Relaxed structures from a DFT study of As on P's site at the In core of the 90° Shockley partial in InP (F-43m)

They can include metastable forms and reference structures, such as a clean host or a free molecule. Learned potentials proposed many of the starting structures, and made any amorphous part.

The defect in the dipole's cell (AsIn288P287), relaxed in r2SCAN:
576
Lattice="20.4103 -20.5032 0.021 22.9027 20.5032 -0.0398 0 0 16.707" pbc="T T T"
P 25.876 -10.675 0.004
In 21.09 -9.825 0.004
In 28.276 -9.831 0.005
P 21.133 -7.265 0.016
P 28.299 -7.274 0.015
In 16.311 -6.359 0.029
In 23.543 -6.407 0.014
In 30.695 -6.431 0.034
P 30.776 -3.865 0.019
P 37.686 -3.924 -0.002
P 23.69 -3.846 0.017
In 18.893 -2.971 0.042
In 26.096 -2.966 0.006
In 21.704 0.435 0.033
P 36.882 2.94 -0.014
P 22.062 2.98 0.018
P 14.98 3.075 0.017
In 17.36 3.88 0.037
In 24.481 3.856 0.005
P 17.43 6.428 0.028
P 24.596 6.412 0.004
P 31.887 6.357 0.033
In 12.658 7.253 -0.013
In 19.821 7.269 0.013
In 27.016 7.257 0.003
In 34.31 7.252 -0.017
P 12.645 9.796 -0.002
P 19.829 9.823 0.013
P 27.047 9.817 -0.009
In 15.038 10.631 0.044
In 22.223 10.682 -0.007
In 29.466 10.673 -0.001
P 22.162 13.24 -0.019
P 29.428 13.235 -0.033
In 17.385 14.03 0
P 16.433 -3.797 0.066
P 19.275 -0.431 0.099
In 31.87 3.779 0.112
P 14.999 13.18 0.097
In 33.178 -3.083 0.292
In 14.489 0.577 0.344
P 33.932 -0.611 0.899
In 11.903 0.605 1.441
P 36.007 -0.624 1.736
In 12.64 -6.235 2.05
P 12.669 -3.633 1.994
P 7.044 -0.472 1.993
P 30.051 -0.5 2.015
In 4.651 0.413 2.01
In 25.386 0.441 2.004
In 40.848 0.452 2.023
P 4.401 2.97 2.036
P 11.461 3.091 1.975
In 6.793 3.835 2.014
In 9.073 7.259 2.041
P 20.825 16.645 2.049
In 23.212 17.512 2.03
P 22.844 20.062 2.016
P 17.626 -17.502 2.075
In 20.039 -16.646 2.073
P 19.915 -14.093 2.081
P 27.098 -14.112 2.066
In 15.03 -13.255 2.088
In 22.323 -13.244 2.08
P 15.032 -10.674 2.089
P 22.285 -10.688 2.089
P 29.448 -10.698 2.088
In 31.852 -9.897 2.098
In 10.213 -9.773 2.098
In 17.461 -9.816 2.094
In 24.687 -9.832 2.092
P 31.837 -7.359 2.104
P 17.51 -7.25 2.111
P 24.718 -7.275 2.099
P 10.217 -7.192 2.081
In 19.939 -6.404 2.106
In 27.116 -6.428 2.098
P 5.148 -3.867 2.064
P 27.222 -3.869 2.092
P 20.091 -3.845 2.121
In 36.509 -3.138 2.103
In 7.564 -2.993 2.062
In 22.516 -2.975 2.1
In 29.617 -3.041 2.104
In 15.216 -2.867 2.141
P 22.948 -0.435 2.077
P 18.492 2.976 2.128
P 25.711 2.987 2.076
In 35.548 3.725 2.073
In 20.888 3.841 2.11
In 28.164 3.819 2.079
In 13.826 3.966 2.087
P 35.51 6.321 2.06
P 20.998 6.401 2.103
P 28.243 6.384 2.083
P 13.848 6.498 2.098
In 30.677 7.231 2.125
In 16.254 7.276 2.116
In 23.396 7.266 2.093
P 16.244 9.821 2.129
P 23.42 9.825 2.085
P 30.701 9.809 2.086
In 18.635 10.669 2.103
In 25.829 10.674 2.076
P 18.578 13.221 2.098
P 25.775 13.232 2.058
In 20.963 14.089 2.074
In 28.188 14.083 2.052
In 34.217 -6.535 2.231
In 18.133 0.425 2.227
P 33.038 2.885 2.25
P 34.16 -3.995 2.414
P 15.701 -0.359 2.399
In 32.353 0.417 2.653
As 10.736 -0.36 3.674
P 39.563 -0.432 4.04
In 8.261 0.441 4.02
In 28.83 0.427 4.047
In 37.084 0.432 3.985
P 13.85 -7.162 4.142
P 8.864 -3.821 4.149
In 11.297 -2.902 4.071
P 3.545 -0.457 4.13
P 26.446 -0.442 4.144
In 1.139 0.432 4.129
P 7.967 2.991 4.103
P 36.853 2.976 4.143
In 39.292 3.847 4.117
In 10.335 3.891 4.099
P 10.267 6.444 4.128
P 29.432 13.238 4.142
In 24.567 14.091 4.149
P 24.42 16.646 4.125
In 19.631 17.531 4.127
P 21.237 -17.52 4.158
In 23.64 -16.668 4.152
P 16.276 -14.096 4.169
P 23.514 -14.113 4.165
In 25.913 -13.268 4.158
In 18.699 -13.242 4.168
P 11.418 -10.678 4.184
P 18.674 -10.682 4.176
P 25.857 -10.714 4.176
In 28.252 -9.88 4.177
In 21.09 -9.831 4.177
In 13.825 -9.749 4.164
P 21.135 -7.272 4.189
P 28.244 -7.337 4.187
In 30.654 -6.593 4.199
In 8.945 -6.376 4.171
In 16.305 -6.358 4.195
In 23.54 -6.407 4.185
P 30.635 -4.069 4.178
P 23.681 -3.85 4.188
P 37.697 -3.898 4.205
P 16.429 -3.799 4.213
In 3.92 -3.004 4.156
In 18.898 -2.968 4.208
In 26.085 -2.988 4.177
In 21.802 0.433 4.193
P 29.36 2.946 4.19
P 22.091 2.984 4.188
P 14.974 3.085 4.185
In 24.505 3.847 4.17
In 17.358 3.883 4.214
P 17.433 6.435 4.208
P 24.608 6.407 4.174
P 31.881 6.351 4.24
In 34.311 7.239 4.155
In 12.651 7.3 4.181
In 19.825 7.272 4.192
In 27.025 7.256 4.169
P 12.634 9.839 4.185
P 19.833 9.825 4.188
P 27.05 9.818 4.162
In 15.046 10.621 4.224
In 22.226 10.684 4.176
In 29.469 10.675 4.168
P 22.166 13.24 4.162
In 17.387 14.049 4.193
P 19.382 -0.442 4.262
In 31.853 3.773 4.332
P 15.019 13.161 4.273
In 32.921 -3.123 4.495
In 14.542 0.571 4.562
P 32.25 -0.634 5.132
In 11.975 0.565 5.812
P 30.173 -0.631 5.959
P 36.119 -0.496 6.13
In 40.82 0.441 6.129
P 17.607 -17.509 6.247
In 20.029 -16.658 6.245
P 27.108 -14.104 6.244
P 15.048 -10.642 6.246
In 12.653 -6.237 6.229
P 5.173 -3.852 6.246
P 12.696 -3.633 6.177
In 29.576 -3.124 6.249
In 7.59 -2.976 6.236
P 7.164 -0.438 6.157
In 4.745 0.417 6.197
P 4.423 2.97 6.211
P 11.489 3.076 6.191
In 6.809 3.842 6.201
P 35.559 6.409 6.246
In 9.084 7.265 6.221
P 25.789 13.241 6.238
In 20.97 14.103 6.249
In 28.203 14.094 6.232
P 20.828 16.661 6.219
In 23.217 17.526 6.213
P 22.85 20.075 6.165
P 19.905 -14.1 6.257
In 22.316 -13.253 6.253
In 15.071 -13.209 6.258
P 22.277 -10.694 6.267
P 29.452 -10.689 6.267
In 31.851 -9.872 6.303
In 10.219 -9.77 6.275
In 17.477 -9.806 6.264
In 24.677 -9.837 6.259
P 24.703 -7.282 6.275
P 31.838 -7.332 6.312
P 10.226 -7.187 6.259
P 17.522 -7.248 6.27
In 27.103 -6.453 6.276
In 19.948 -6.402 6.277
P 27.184 -3.898 6.277
P 20.102 -3.847 6.286
In 22.525 -2.975 6.281
In 36.499 -3.043 6.277
In 15.252 -2.88 6.308
P 22.96 -0.438 6.287
In 25.364 0.458 6.263
P 18.522 2.986 6.295
P 25.696 3.002 6.27
In 20.915 3.849 6.281
In 35.64 3.85 6.273
In 28.134 3.852 6.254
In 13.847 3.981 6.263
P 21.013 6.41 6.278
P 28.236 6.411 6.267
P 13.855 6.512 6.271
In 16.26 7.287 6.297
In 23.413 7.27 6.265
In 30.666 7.262 6.307
P 16.249 9.831 6.315
P 23.432 9.83 6.262
P 30.701 9.833 6.264
In 18.643 10.668 6.278
In 25.841 10.68 6.253
P 18.591 13.217 6.272
In 34.23 -6.525 6.378
In 18.242 0.429 6.373
P 33.222 2.945 6.431
P 34.184 -3.981 6.492
P 15.835 -0.386 6.535
In 33.841 0.469 6.82
P 10.753 -0.393 7.937
In 11.304 -2.884 8.236
In 8.348 0.441 8.236
In 29.128 0.435 8.204
In 37.358 0.411 8.162
P 21.241 -17.518 8.327
In 23.645 -16.666 8.319
P 16.281 -14.081 8.349
P 23.523 -14.106 8.335
In 18.704 -13.231 8.349
In 25.911 -13.223 8.316
P 25.877 -10.669 8.344
In 13.836 -9.772 8.336
In 28.276 -9.823 8.35
P 13.874 -7.197 8.3
In 8.96 -6.356 8.348
P 8.877 -3.797 8.334
In 3.957 -2.979 8.343
P 3.604 -0.43 8.315
P 26.644 -0.434 8.281
P 39.744 -0.446 8.26
In 1.159 0.432 8.298
P 36.882 2.943 8.339
P 7.973 2.992 8.287
P 29.396 2.976 8.321
In 10.335 3.903 8.287
In 39.297 3.862 8.31
P 10.272 6.449 8.309
In 34.31 7.255 8.34
P 27.058 9.833 8.347
P 22.18 13.259 8.339
P 29.446 13.256 8.325
In 24.584 14.11 8.328
P 24.449 16.668 8.302
In 19.634 17.502 8.315
P 11.418 -10.666 8.369
P 18.672 -10.67 8.358
In 21.089 -9.822 8.357
P 21.131 -7.261 8.372
P 28.297 -7.267 8.366
In 16.323 -6.383 8.362
In 23.541 -6.402 8.367
In 30.694 -6.429 8.389
P 30.772 -3.862 8.374
P 37.688 -3.919 8.354
P 16.468 -3.832 8.364
P 23.689 -3.839 8.372
In 18.921 -2.979 8.378
In 26.095 -2.961 8.36
P 19.435 -0.458 8.426
In 21.819 0.444 8.38
P 22.096 2.995 8.374
P 15.024 3.129 8.351
In 17.398 3.912 8.378
In 24.506 3.87 8.361
P 24.611 6.425 8.36
P 31.887 6.36 8.392
P 17.457 6.457 8.381
In 12.662 7.285 8.363
In 19.846 7.293 8.368
In 27.028 7.271 8.358
P 12.646 9.821 8.363
P 19.845 9.844 8.368
In 15.044 10.643 8.404
In 22.239 10.701 8.351
In 29.477 10.691 8.352
In 17.388 14.036 8.357
In 31.87 3.781 8.469
P 15.002 13.191 8.454
In 33.175 -3.082 8.646
In 14.649 0.598 8.602
P 33.925 -0.61 9.252
In 12.136 0.582 9.834
P 36 -0.621 10.088
P 12.759 -3.712 10.275
In 6.769 3.898 10.347
P 22.863 20.068 10.337
P 17.635 -17.497 10.424
In 20.05 -16.644 10.419
P 19.919 -14.089 10.432
P 27.092 -14.06 10.4
In 15.031 -13.249 10.438
In 22.329 -13.243 10.425
P 15.03 -10.668 10.433
P 22.285 -10.686 10.441
P 29.447 -10.673 10.437
In 17.46 -9.814 10.449
In 24.687 -9.831 10.438
P 10.232 -7.172 10.439
In 12.673 -6.288 10.376
P 27.218 -3.864 10.448
P 5.233 -3.807 10.434
In 7.661 -2.904 10.449
In 15.285 -2.913 10.441
P 30.044 -0.496 10.376
P 7.309 -0.357 10.438
In 4.838 0.43 10.396
In 25.404 0.444 10.376
In 40.863 0.458 10.361
P 4.409 2.973 10.386
P 11.453 3.024 10.371
P 25.719 2.992 10.438
In 35.548 3.727 10.427
In 28.17 3.827 10.438
In 13.809 3.944 10.419
P 35.512 6.323 10.415
P 28.249 6.394 10.44
In 9.071 7.289 10.382
In 23.413 7.285 10.45
P 23.44 9.845 10.441
P 30.707 9.825 10.442
In 25.85 10.704 10.433
P 25.814 13.267 10.417
In 20.967 14.093 10.429
In 28.232 14.135 10.416
P 20.833 16.65 10.404
In 23.219 17.519 10.387
In 31.854 -9.885 10.463
In 10.215 -9.757 10.459
P 24.715 -7.273 10.452
P 31.838 -7.348 10.462
P 17.506 -7.247 10.466
In 19.936 -6.401 10.463
In 27.112 -6.423 10.45
P 20.088 -3.841 10.481
In 36.507 -3.133 10.456
In 22.516 -2.97 10.459
In 29.613 -3.038 10.46
P 22.971 -0.433 10.466
In 18.314 0.433 10.515
P 18.523 2.991 10.47
In 20.913 3.859 10.463
P 21.015 6.417 10.458
P 13.85 6.48 10.457
In 30.68 7.244 10.483
In 16.253 7.27 10.466
P 16.246 9.817 10.484
In 18.636 10.669 10.458
P 18.582 13.222 10.453
In 34.219 -6.53 10.588
P 15.946 -0.435 10.566
P 33.038 2.885 10.605
P 34.159 -3.991 10.768
In 32.349 0.418 11.009
P 12.361 -0.439 12.204
In 37.085 0.435 12.331
In 11.645 -2.892 12.438
P 3.554 -0.442 12.43
P 39.563 -0.431 12.373
In 1.145 0.436 12.45
In 28.828 0.429 12.413
In 10.276 3.952 12.447
P 21.236 -17.516 12.508
In 23.639 -16.663 12.501
P 16.277 -14.088 12.521
P 23.512 -14.11 12.514
In 25.907 -13.256 12.51
In 18.701 -13.236 12.52
P 11.421 -10.676 12.537
P 18.672 -10.674 12.535
P 25.854 -10.704 12.527
In 28.247 -9.869 12.528
In 13.833 -9.756 12.52
In 21.09 -9.828 12.532
P 21.129 -7.268 12.548
P 28.242 -7.328 12.539
P 13.854 -7.173 12.504
In 23.539 -6.41 12.542
In 9.028 -6.236 12.528
P 30.635 -4.064 12.532
P 23.675 -3.851 12.549
P 9.064 -3.631 12.517
In 3.937 -2.985 12.506
In 26.08 -2.99 12.536
P 26.444 -0.442 12.52
P 29.361 2.948 12.548
P 14.934 2.979 12.503
P 22.091 2.987 12.549
P 36.857 2.978 12.493
P 7.884 3.115 12.457
In 17.322 3.834 12.548
In 24.507 3.855 12.528
In 39.295 3.853 12.466
P 24.619 6.419 12.531
P 10.261 6.491 12.471
In 34.312 7.241 12.509
In 12.66 7.29 12.541
In 19.806 7.252 12.543
In 27.037 7.281 12.524
P 12.64 9.831 12.543
P 19.827 9.809 12.541
P 27.079 9.85 12.517
In 22.222 10.679 12.528
In 29.501 10.733 12.521
P 22.171 13.238 12.515
P 29.506 13.314 12.498
In 17.386 14.048 12.546
In 24.573 14.097 12.501
P 24.435 16.653 12.476
In 19.628 17.531 12.476
In 30.652 -6.587 12.556
In 16.304 -6.353 12.555
P 37.695 -3.899 12.556
P 16.422 -3.79 12.582
In 18.891 -2.958 12.567
In 14.733 0.41 12.627
In 21.792 0.436 12.575
In 8.375 0.594 12.602
P 17.412 6.394 12.555
P 31.883 6.353 12.594
In 15.048 10.618 12.579
P 15.02 13.158 12.627
P 19.36 -0.428 12.66
In 31.854 3.775 12.688
In 32.921 -3.12 12.849
P 32.253 -0.632 13.488
In 10.833 0.601 13.916
P 30.178 -0.631 14.316
P 36.126 -0.495 14.48
P 6.976 -0.436 14.508
In 40.805 0.44 14.464
P 11.43 3.036 14.508
P 22.828 20.071 14.478
P 17.602 -17.509 14.597
In 20.023 -16.656 14.595
P 19.905 -14.099 14.609
P 27.086 -14.071 14.614
In 22.317 -13.253 14.606
In 15.074 -13.205 14.614
P 22.277 -10.695 14.621
P 29.447 -10.675 14.619
P 15.047 -10.636 14.612
In 10.214 -9.768 14.623
In 17.474 -9.794 14.624
In 24.68 -9.844 14.62
P 24.704 -7.288 14.631
P 10.225 -7.183 14.614
P 17.512 -7.232 14.64
In 27.104 -6.456 14.634
In 19.941 -6.394 14.638
In 12.662 -6.294 14.618
P 5.19 -3.85 14.587
P 27.186 -3.902 14.632
P 12.726 -3.713 14.632
In 29.577 -3.124 14.605
In 22.512 -2.977 14.641
In 36.5 -3.043 14.629
In 7.601 -2.923 14.569
In 4.612 0.421 14.57
In 25.339 0.455 14.633
P 4.385 2.98 14.579
P 18.477 2.975 14.647
P 25.689 2.998 14.627
In 20.884 3.836 14.631
In 35.645 3.85 14.624
In 6.761 3.882 14.577
In 13.819 3.85 14.602
In 28.128 3.852 14.608
P 13.836 6.409 14.613
P 20.997 6.397 14.63
P 28.233 6.411 14.62
P 35.562 6.409 14.598
In 16.229 7.243 14.645
In 9.066 7.284 14.57
In 23.4 7.262 14.616
P 23.428 9.823 14.614
P 30.699 9.836 14.615
In 18.628 10.646 14.629
In 25.839 10.678 14.604
P 18.582 13.198 14.623
P 25.793 13.238 14.587
In 20.96 14.092 14.597
In 28.208 14.1 14.577
P 20.818 16.652 14.567
In 23.204 17.521 14.554
In 31.851 -9.874 14.654
P 31.839 -7.334 14.665
In 34.23 -6.525 14.731
P 20.083 -3.838 14.654
In 15.229 -2.901 14.692
P 22.925 -0.437 14.675
In 18.088 0.432 14.727
In 30.664 7.264 14.657
P 16.236 9.794 14.665
P 34.185 -3.981 14.845
P 33.226 2.944 14.784
P 15.616 -0.365 14.881
In 33.849 0.469 15.174
P 10.541 -0.425 16.259
In 37.363 0.408 16.515
In 11.247 -2.877 16.609
P 26.644 -0.439 16.632
P 39.751 -0.447 16.611
In 1.058 0.426 16.645
In 8.151 0.382 16.592
In 29.127 0.433 16.556
P 7.945 2.962 16.633
In 10.294 3.909 16.599
P 10.254 6.452 16.649
P 24.418 16.646 16.644
P 21.218 -17.519 16.685
In 23.62 -16.659 16.685
P 16.281 -14.083 16.705
P 23.514 -14.102 16.697
In 18.704 -13.233 16.703
In 25.908 -13.229 16.701
P 11.418 -10.67 16.715
P 18.673 -10.672 16.711
In 13.835 -9.771 16.71
P 13.868 -7.194 16.704
In 8.94 -6.377 16.701
P 8.836 -3.823 16.674
In 3.923 -3.002 16.669
P 3.46 -0.467 16.652
P 29.395 2.973 16.672
In 39.295 3.86 16.664
In 24.564 14.09 16.672
In 19.631 17.498 16.665
